Relaxed surfaces of SIn2 (P63/mmc)

Miller indices refer to the conventional cell with roughly a = 3.8 Å, c = 13.3 Å. A slab's termination, or an adsorbate's site, needn't be the most stable one. Unless it was free, the lattice is the bulk crystal's, which may come from another functional.

A (0001) slab (4 In and 2 S atoms), relaxed in r2SCAN+rVV10:
6
Lattice="3.7861 0 0 -1.893 3.2788 0 0 0 23.8819" pbc="T T F"
In 1.893 1.093 7.12
S 0 2.186 8.962
In 1.893 1.093 10.711
In 0 2.186 13.171
S 1.893 1.093 14.92
In 0 2.186 16.762
